Relaxed structures: I-42d AgGaSe2(101) on P63/mmc InGaO3(11-20)

2 cells of AgGaSe2(101) on 1 of InGaO3(11-20), with [010] along [1-100]; the film is strained by −3.6% and −3.8% in the plane and +4.2% along its normal. The learned potential PET-MAD placed the film on the substrate, for up to three pairs of terminations. DFT then relaxed up to 6 Å on each side of the interface, with the rest of the substrate held and the rest of the film rigid, and the same atoms of each slab alone.

The interface (20 Ag, 42 Ga, 22 In, 66 O and 40 Se atoms), relaxed in r2SCAN+rVV10:
190
Lattice="5.753 0 0 0 12.0271 0 0 0 57.6" pbc="T T F"
O 4.141 1.071 6.644
O 3.847 4.84 6.596
O 1.613 7.084 6.644
O 1.907 10.853 6.599
O 0.245 3.335 6.702
O 5.511 9.346 6.701
In 0.028 5.654 6.8
In 5.726 11.667 6.8
Ga 4.187 2.96 6.877
Ga 1.568 8.974 6.876
In 2.872 0.064 8.22
O 0.965 1.006 8.24
In 2.881 6.08 8.218
O 4.788 7.021 8.239
O 2.98 2.9 8.345
Ga 1.085 2.981 8.331
O 2.774 8.911 8.344
Ga 4.669 8.995 8.33
O 1.109 4.961 8.505
O 4.646 10.973 8.504
In 5.741 0.053 10.011
O 3.823 1.057 10.015
O 0.05 2.939 9.965
Ga 3.882 3.018 10.026
O 3.876 4.973 9.96
In 0.012 6.068 10.01
O 1.93 7.071 10.015
Ga 1.872 9.032 10.026
O 5.703 8.95 9.965
O 1.877 10.986 9.96
In 2.877 0 11.648
O 0.959 1.052 11.648
Ga 0.959 3.007 11.648
O 2.877 3.007 11.648
O 0.959 4.962 11.648
In 2.877 6.014 11.648
O 4.794 7.065 11.648
O 2.877 9.02 11.648
Ga 4.794 9.02 11.648
O 4.794 10.976 11.648
In 0 0 13.308
O 3.835 1.052 13.308
O 0 3.007 13.308
Ga 3.835 3.007 13.308
O 3.835 4.962 13.308
In 0 6.014 13.308
O 1.918 7.065 13.308
O 0 9.02 13.308
Ga 1.918 9.02 13.308
O 1.918 10.976 13.308
In 2.877 0 14.969
O 0.959 1.052 14.969
Ga 0.959 3.007 14.969
O 2.877 3.007 14.969
O 0.959 4.962 14.969
In 2.877 6.014 14.969
O 4.794 7.065 14.969
O 2.877 9.02 14.969
Ga 4.794 9.02 14.969
O 4.794 10.976 14.969
In 0 0 16.63
O 3.835 1.052 16.63
O 0 3.007 16.63
Ga 3.835 3.007 16.63
O 3.835 4.962 16.63
In 0 6.014 16.63
O 1.918 7.065 16.63
O 0 9.02 16.63
Ga 1.918 9.02 16.63
O 1.918 10.976 16.63
In 2.877 0 18.291
O 0.959 1.052 18.291
Ga 0.959 3.007 18.291
O 2.877 3.007 18.291
O 0.959 4.962 18.291
In 2.877 6.014 18.291
O 4.794 7.065 18.291
O 2.877 9.02 18.291
Ga 4.794 9.02 18.291
O 4.794 10.976 18.291
O 1.844 7.106 19.829
O 3.828 1.033 19.948
Ga 3.84 3.03 19.92
O 5.746 3.019 19.936
Ga 1.862 9.047 19.885
In 5.735 0.036 19.969
O 3.825 5.017 19.988
In 5.735 6.007 19.959
O 5.692 8.949 20.02
O 1.877 10.976 19.966
O 2.862 2.97 21.507
O 1.139 5.031 21.512
O 2.859 8.821 21.513
Ga 0.969 3.07 21.592
In 2.811 6.301 21.556
O 4.75 10.925 21.588
In 2.855 0.007 21.665
O 0.922 1.087 21.693
Ga 4.726 8.989 21.681
O 4.796 6.933 21.807
O 5.519 3.548 22.983
Ga 1.672 8.976 23.046
Ga 3.861 2.778 23.094
O 1.606 7.148 23.146
O 1.843 10.782 23.104
O 3.945 0.973 23.22
In 5.748 11.893 23.261
In 0.11 5.671 23.352
O 5.542 9.194 23.436
O 2.887 3.831 24.162
Se 3.858 6.962 24.962
Ga 5.062 8.95 25.28
Se 1.12 0.962 25.391
Ga 2.164 3.118 25.634
Se 3.81 10.918 25.751
Se 0.698 4.943 26.087
Ga 2.254 6.638 26.744
Ga 5.049 0.624 26.88
Se 0.977 8.652 26.995
Se 3.695 2.53 27.408
Ag 2.633 10.468 28.045
Ag 5.095 4.547 28.31
Se 0.602 0.061 28.827
Se 3.448 6.463 28.831
Ag 5.429 8.287 29.25
Ag 2.203 2.001 29.464
Se 0.778 4.016 30.375
Se 3.655 10.03 30.375
Ga 2.249 5.83 30.831
Ga 5.125 11.844 30.831
Se 3.783 1.654 31.544
Se 0.906 7.668 31.544
Ga 5.127 3.493 32.252
Ga 2.251 9.507 32.252
Se 3.656 5.306 32.706
Se 0.779 11.32 32.706
Ag 2.324 1.173 33.653
Ag 5.201 7.186 33.653
Se 0.606 3.04 34.277
Se 3.482 9.054 34.277
Ag 2.337 4.902 34.9
Ag 5.213 10.915 34.9
Se 3.655 0.764 35.843
Se 0.778 6.778 35.843
Ga 5.125 2.579 36.298
Ga 2.249 8.592 36.298
Se 3.783 4.416 37.011
Se 0.906 10.43 37.011
Ga 2.251 0.242 37.72
Ga 5.127 6.255 37.72
Se 0.779 2.055 38.173
Se 3.656 8.068 38.173
Ag 2.324 3.935 39.121
Ag 5.201 9.948 39.121
Se 0.606 5.802 39.744
Se 3.482 11.816 39.744
Ag 5.213 1.65 40.368
Ag 2.337 7.664 40.368
Se 3.655 3.527 41.311
Se 0.778 9.54 41.311
Ga 5.125 5.341 41.766
Ga 2.249 11.354 41.766
Se 0.906 1.165 42.479
Se 3.783 7.178 42.479
Ga 2.251 3.004 43.188
Ga 5.127 9.018 43.188
Se 0.779 4.817 43.641
Se 3.656 10.83 43.641
Ag 5.201 0.683 44.589
Ag 2.324 6.697 44.589
Se 3.482 2.551 45.212
Se 0.606 8.564 45.212
Ag 5.213 4.413 45.836
Ag 2.337 10.426 45.836
Se 0.777 0.292 46.798
Se 3.653 6.305 46.798
Ga 2.234 2.118 47.221
Ga 5.111 8.132 47.221
Se 0.922 4.001 47.943
Se 3.798 10.015 47.943
Ga 2.306 5.8 48.756
Ga 5.183 11.813 48.756
Se 3.784 1.755 49.027
Se 0.908 7.769 49.027
Ag 4.843 4.068 49.755
Ag 1.967 10.082 49.755
Ag 1.968 0.82 50.411
Ag 4.845 6.833 50.411
Se 2.983 5.343 50.993
Se 0.107 11.356 50.993

The strained slab of I-42d AgGaSe2(101) alone (20 Ag, 20 Ga and 40 Se atoms), relaxed in r2SCAN+rVV10:
80
Lattice="5.753 0 0 0 12.0271 0 0 0 40.32" pbc="T T F"
Se 0.872 1.157 7.161
Se 3.749 7.172 7.162
Se 0.798 4.982 7.974
Se 3.674 10.996 7.974
Ga 1.882 2.929 8.236
Ga 4.759 8.943 8.237
Ga 5.085 0.664 8.895
Ga 2.208 6.678 8.896
Se 3.796 2.626 9.538
Se 0.92 8.64 9.539
Ag 5.418 4.636 10.28
Ag 2.541 10.652 10.281
Se 0.548 0.224 10.954
Se 3.425 6.236 10.954
Ag 2.281 2.085 11.574
Ag 5.157 8.098 11.574
Se 0.766 4.033 12.545
Se 3.643 10.046 12.545
Ga 2.237 5.847 13.001
Ga 5.114 11.861 13.001
Se 3.771 1.671 13.714
Se 0.894 7.685 13.714
Ga 5.116 3.51 14.422
Ga 2.239 9.524 14.422
Se 3.644 5.323 14.876
Se 0.768 11.337 14.876
Ag 2.313 1.19 15.823
Ag 5.189 7.203 15.823
Se 0.594 3.057 16.447
Se 3.471 9.071 16.447
Ag 2.325 4.919 17.071
Ag 5.201 10.932 17.071
Se 3.643 0.781 18.013
Se 0.766 6.795 18.013
Ga 5.114 2.596 18.469
Ga 2.237 8.609 18.469
Se 3.771 4.433 19.182
Se 0.894 10.447 19.182
Ga 2.239 0.259 19.89
Ga 5.116 6.272 19.89
Se 0.768 2.072 20.344
Se 3.644 8.085 20.344
Ag 2.313 3.952 21.291
Ag 5.189 9.965 21.291
Se 0.594 5.819 21.915
Se 3.471 11.833 21.915
Ag 5.201 1.667 22.538
Ag 2.325 7.681 22.538
Se 3.643 3.544 23.481
Se 0.766 9.557 23.481
Ga 5.114 5.358 23.937
Ga 2.237 11.371 23.937
Se 0.894 1.182 24.65
Se 3.771 7.195 24.65
Ga 2.239 3.021 25.358
Ga 5.116 9.035 25.358
Se 0.768 4.834 25.812
Se 3.644 10.847 25.812
Ag 5.189 0.7 26.759
Ag 2.313 6.714 26.759
Se 3.471 2.568 27.383
Se 0.594 8.581 27.383
Ag 5.201 4.43 28.006
Ag 2.325 10.443 28.006
Se 0.765 0.309 28.969
Se 3.642 6.322 28.969
Ga 2.223 2.135 29.392
Ga 5.099 8.149 29.392
Se 0.91 4.018 30.113
Se 3.787 10.032 30.113
Ga 2.295 5.816 30.926
Ga 5.171 11.83 30.926
Se 3.772 1.772 31.198
Se 0.896 7.786 31.198
Ag 4.832 4.085 31.926
Ag 1.955 10.099 31.926
Ag 1.956 0.837 32.582
Ag 4.833 6.85 32.582
Se 2.972 5.36 33.163
Se 0.095 11.373 33.163

The interface (20 Ag, 42 Ga, 22 In, 66 O and 40 Se atoms), relaxed in r2SCAN+rVV10:
190
Lattice="5.753 0 0 0 12.0271 0 0 0 57.6" pbc="T T F"
O 4.141 1.071 6.703
O 3.847 4.84 6.654
O 1.613 7.084 6.702
O 1.907 10.853 6.658
O 0.245 3.335 6.761
O 5.511 9.346 6.76
Ga 4.187 2.96 6.935
In 0.028 5.654 6.859
Ga 1.568 8.974 6.935
In 5.726 11.667 6.859
In 2.872 0.064 8.278
O 0.965 1.006 8.299
In 2.881 6.08 8.277
O 4.788 7.021 8.298
O 2.98 2.9 8.403
Ga 1.085 2.981 8.39
O 2.774 8.911 8.403
Ga 4.669 8.995 8.389
O 1.109 4.961 8.564
O 4.646 10.973 8.563
O 0.05 2.939 10.024
O 3.876 4.973 10.019
O 5.703 8.95 10.024
O 1.877 10.986 10.019
In 5.741 0.053 10.07
O 3.823 1.057 10.074
Ga 3.882 3.018 10.085
In 0.012 6.068 10.069
O 1.93 7.071 10.073
Ga 1.872 9.032 10.085
In 2.877 0 11.707
O 0.959 1.052 11.707
Ga 0.959 3.007 11.707
O 2.877 3.007 11.707
O 0.959 4.962 11.707
In 2.877 6.014 11.707
O 4.794 7.065 11.707
O 2.877 9.02 11.707
Ga 4.794 9.02 11.707
O 4.794 10.976 11.707
In 0 0 13.367
O 3.835 1.052 13.367
O 0 3.007 13.367
Ga 3.835 3.007 13.367
O 3.835 4.962 13.367
In 0 6.014 13.367
O 1.918 7.065 13.367
O 0 9.02 13.367
Ga 1.918 9.02 13.367
O 1.918 10.976 13.367
In 2.877 0 15.028
O 0.959 1.052 15.028
Ga 0.959 3.007 15.028
O 2.877 3.007 15.028
O 0.959 4.962 15.028
In 2.877 6.014 15.028
O 4.794 7.065 15.028
O 2.877 9.02 15.028
Ga 4.794 9.02 15.028
O 4.794 10.976 15.028
In 0 0 16.689
O 3.835 1.052 16.689
O 0 3.007 16.689
Ga 3.835 3.007 16.689
O 3.835 4.962 16.689
In 0 6.014 16.689
O 1.918 7.065 16.689
O 0 9.02 16.689
Ga 1.918 9.02 16.689
O 1.918 10.976 16.689
In 2.877 0 18.349
O 0.959 1.052 18.349
Ga 0.959 3.007 18.349
O 2.877 3.007 18.349
O 0.959 4.962 18.349
In 2.877 6.014 18.349
O 4.794 7.065 18.349
O 2.877 9.02 18.349
Ga 4.794 9.02 18.349
O 4.794 10.976 18.349
O 3.855 1.04 20.044
Ga 3.867 2.996 19.964
O 0.031 3.077 20.021
O 3.84 4.961 19.973
In 0.005 5.969 20.01
Ga 1.887 9.007 19.969
O 5.713 9.075 20.039
O 1.908 10.961 19.967
In 5.744 11.972 19.995
O 1.9 7.056 20.05
O 1.04 1.041 21.515
O 2.922 3.132 21.601
O 4.738 7.017 21.59
O 2.855 9.124 21.605
Ga 1.037 3.011 21.651
In 2.917 5.938 21.746
Ga 4.735 8.996 21.687
In 2.823 11.945 21.739
O 0.977 5 21.785
O 4.754 11.019 21.79
Ga 4.06 3.081 23.129
Ga 1.735 9.065 23.126
In 5.668 0.324 23.228
O 0.111 2.623 23.242
O 1.563 10.938 23.246
In 0.091 6.247 23.338
O 5.682 8.617 23.263
O 3.629 1.246 23.407
O 4.045 4.93 23.366
O 2.146 7.239 23.448
Ag 2.064 2.171 25.018
Se 3.768 10.787 25.195
Se 1.336 4.745 25.321
Ag 3.364 6.545 25.323
Ag 5.596 9.151 25.581
Ag 5.579 0.306 26.154
Se 4.287 2.588 26.767
Se 1.697 8.328 27.009
Ga 0.064 4.41 27.257
Ga 2.982 10.33 27.384
Se 4.394 6.276 27.773
Se 1.63 0.228 27.958
Ga 2.925 2.138 28.682
Ga 0.011 8.031 28.691
Se 1.42 3.914 29.184
Se 4.405 9.913 29.246
Ag 3.067 5.834 30.006
Ag 0.183 11.89 30.071
Se 4.111 1.609 30.719
Se 1.235 7.623 30.719
Ag 0.089 3.471 31.343
Ag 2.966 9.485 31.343
Se 4.284 5.347 32.285
Se 1.407 11.361 32.285
Ga 2.878 1.148 32.741
Ga 0.002 7.162 32.741
Se 1.535 2.986 33.454
Se 4.412 8.999 33.454
Ga 2.88 4.825 34.162
Ga 0.003 10.838 34.162
Se 4.285 0.624 34.616
Se 1.409 6.638 34.616
Ag 0.077 2.504 35.564
Ag 2.954 8.518 35.564
Se 4.111 4.372 36.187
Se 1.235 10.385 36.187
Ag 2.966 0.22 36.811
Ag 0.089 6.233 36.811
Se 1.407 2.096 37.753
Se 4.284 8.11 37.753
Ga 2.878 3.91 38.209
Ga 0.002 9.924 38.209
Se 1.535 5.748 38.922
Se 4.412 11.761 38.922
Ga 0.003 1.573 39.63
Ga 2.88 7.587 39.63
Se 4.285 3.386 40.084
Se 1.409 9.4 40.084
Ag 0.077 5.266 41.031
Ag 2.954 11.28 41.031
Se 1.235 1.12 41.655
Se 4.111 7.134 41.655
Ag 2.966 2.982 42.279
Ag 0.089 8.995 42.279
Se 1.407 4.858 43.221
Se 4.284 10.872 43.221
Ga 0.002 0.659 43.677
Ga 2.878 6.672 43.677
Se 4.412 2.496 44.39
Se 1.535 8.51 44.39
Ga 0.003 4.335 45.098
Ga 2.88 10.349 45.098
Se 1.409 0.135 45.552
Se 4.285 6.148 45.552
Ag 2.9 2.083 46.509
Ag 0.023 8.097 46.509
Se 1.193 3.955 47.144
Se 4.07 9.969 47.144
Ag 3.16 5.581 47.814
Ag 0.284 11.594 47.814
Se 4.428 1.565 48.549
Se 1.551 7.578 48.549
Ga 5.723 3.516 49.211
Ga 2.846 9.53 49.211
Ga 2.523 1.246 49.871
Ga 5.399 7.26 49.871
Se 4.302 5.208 50.125
Se 1.425 11.222 50.125
Se 1.52 3.025 50.943
Se 4.397 9.038 50.943

The strained slab of I-42d AgGaSe2(101) alone (20 Ag, 20 Ga and 40 Se atoms), relaxed in r2SCAN+rVV10:
80
Lattice="5.753 0 0 0 12.0271 0 0 0 40.32" pbc="T T F"
Se 0.709 4.802 7.157
Se 3.584 10.822 7.159
Ag 2.554 3.285 7.726
Ag 5.427 9.299 7.721
Ag 5.463 0.014 8.438
Ag 2.586 6.034 8.431
Se 4.379 2.343 9.094
Se 1.499 8.36 9.092
Ga 0.013 4.321 9.383
Ga 2.887 10.337 9.383
Se 1.522 0.083 10.273
Se 4.4 6.098 10.266
Ga 2.853 1.978 10.921
Ga 5.728 7.989 10.92
Se 1.384 3.802 11.32
Se 4.257 9.811 11.318
Ag 2.868 5.682 12.365
Ag 5.735 11.689 12.37
Se 4.118 1.635 12.939
Se 1.242 7.648 12.939
Ag 0.096 3.497 13.562
Ag 2.972 9.51 13.562
Se 4.29 5.373 14.505
Se 1.414 11.386 14.505
Ga 2.885 1.173 14.96
Ga 0.008 7.187 14.96
Se 1.542 3.011 15.674
Se 4.418 9.024 15.674
Ga 2.887 4.85 16.382
Ga 0.01 10.864 16.382
Se 4.292 0.649 16.835
Se 1.415 6.663 16.835
Ag 0.084 2.53 17.783
Ag 2.96 8.543 17.783
Se 4.118 4.397 18.407
Se 1.242 10.41 18.407
Ag 2.972 0.245 19.03
Ag 0.096 6.259 19.03
Se 1.414 2.121 19.973
Se 4.29 8.135 19.973
Ga 2.885 3.936 20.428
Ga 0.008 9.949 20.428
Se 1.542 5.773 21.141
Se 4.418 11.787 21.141
Ga 0.01 1.599 21.85
Ga 2.887 7.612 21.85
Se 4.292 3.411 22.303
Se 1.415 9.425 22.303
Ag 0.084 5.292 23.251
Ag 2.96 11.305 23.251
Se 1.242 1.145 23.874
Se 4.118 7.159 23.874
Ag 2.972 3.007 24.498
Ag 0.096 9.021 24.498
Se 1.414 4.883 25.441
Se 4.29 10.897 25.441
Ga 0.008 0.684 25.896
Ga 2.885 6.698 25.896
Se 4.418 2.522 26.609
Se 1.542 8.535 26.609
Ga 0.01 4.361 27.317
Ga 2.887 10.374 27.317
Se 1.415 0.16 27.771
Se 4.292 6.174 27.771
Ag 2.907 2.108 28.728
Ag 0.03 8.122 28.728
Se 1.2 3.98 29.363
Se 4.076 9.994 29.363
Ag 3.167 5.606 30.033
Ag 0.291 11.62 30.033
Se 4.434 1.59 30.769
Se 1.558 7.603 30.769
Ga 5.73 3.541 31.43
Ga 2.853 9.555 31.43
Ga 2.529 1.271 32.09
Ga 5.406 7.285 32.09
Se 4.308 5.233 32.345
Se 1.432 11.247 32.345
Se 1.527 3.05 33.163
Se 4.403 9.064 33.163
